Relaxed structures from a DFT study of a free-standing (110) film of 6 cation layers cut from tetragonal (P42/nmc) ZrO2; indexed on a 3.6 × 3.6 × 5.2 Å cell, at -3% biaxial strain, bare

They can include metastable forms, forms that only their symmetry keeps from distorting, and reference structures, such as a clean host or a free molecule. Many lattices were held, and may come from another functional. Learned potentials proposed many of the starting structures, and made any amorphous part.

A bulk crystal (ZrO2), relaxed in r2SCAN+rVV10 with the lattice of the film's plane held:
{"group": "Ccce", "origin": 2, "cell": {"a": 4.931, "b": 5.146, "c": 5.048}, "sites": [["O", "8h", 0.25, 0, 0.0394], ["Zr", "4a", 0, 0.25, 0.25]]}

A film (24 O and 12 Zr atoms), relaxed in r2SCAN+rVV10:
36
Lattice="4.9312 0 0 0 5.0477 0 0 0 29.1" pbc="T T F"
O 1.235 1.279 7.021
O 3.691 3.775 7.021
Zr 2.464 0.004 7.983
Zr 4.929 2.527 8.026
O 3.704 1.223 9.007
O 1.222 3.833 9.006
O 1.214 1.312 9.614
O 3.712 3.744 9.613
Zr 2.462 2.529 10.642
Zr 4.927 0.005 10.667
O 3.741 1.403 11.778
O 1.18 3.652 11.778
O 1.23 1.106 12.11
O 3.691 3.95 12.11
Zr 4.926 2.528 13.212
Zr 2.461 0.004 13.301
O 3.692 3.562 14.55
O 3.692 1.092 14.551
O 1.227 1.492 14.55
O 1.227 3.964 14.55
Zr 4.925 0.003 15.8
Zr 2.459 2.527 15.889
O 1.222 1.106 16.991
O 3.694 3.949 16.991
O 3.642 1.402 17.323
O 1.273 3.652 17.322
Zr 2.457 0.003 18.434
Zr 4.923 2.527 18.458
O 1.237 1.307 19.487
O 3.67 3.739 19.486
O 3.678 1.218 20.095
O 1.229 3.828 20.094
Zr 4.92 0 21.117
Zr 2.454 2.524 21.074
O 1.216 1.276 22.079
O 3.691 3.772 22.079

A film (24 O and 12 Zr atoms), relaxed in r2SCAN+rVV10:
36
Lattice="4.9312 0 0 0 5.0477 0 0 0 29.2" pbc="T T F"
O 3.686 1.26 6.983
O 1.221 3.784 6.983
Zr 4.92 2.521 7.951
Zr 2.455 5.045 7.951
O 1.221 1.258 8.918
O 3.686 3.782 8.918
O 3.687 1.258 9.629
O 1.221 3.782 9.629
Zr 2.456 2.523 10.627
Zr 4.922 5.046 10.627
O 1.223 1.261 11.648
O 3.688 3.785 11.648
O 3.688 1.261 12.25
O 1.223 3.785 12.25
Zr 4.923 2.52 13.278
Zr 2.458 5.044 13.278
O 1.226 1.26 14.312
O 3.691 3.784 14.312
O 3.692 1.26 14.888
O 1.226 3.784 14.888
Zr 2.458 2.52 15.922
Zr 4.923 5.044 15.922
O 1.226 1.258 16.95
O 3.691 3.782 16.95
O 3.691 1.257 17.552
O 1.226 3.781 17.552
Zr 4.925 2.519 18.573
Zr 2.459 5.043 18.573
O 1.225 1.256 19.571
O 3.69 3.78 19.571
O 3.69 1.256 20.282
O 1.225 3.78 20.282
Zr 2.46 2.52 21.249
Zr 4.925 5.044 21.249
O 1.226 1.258 22.217
O 3.691 3.782 22.217
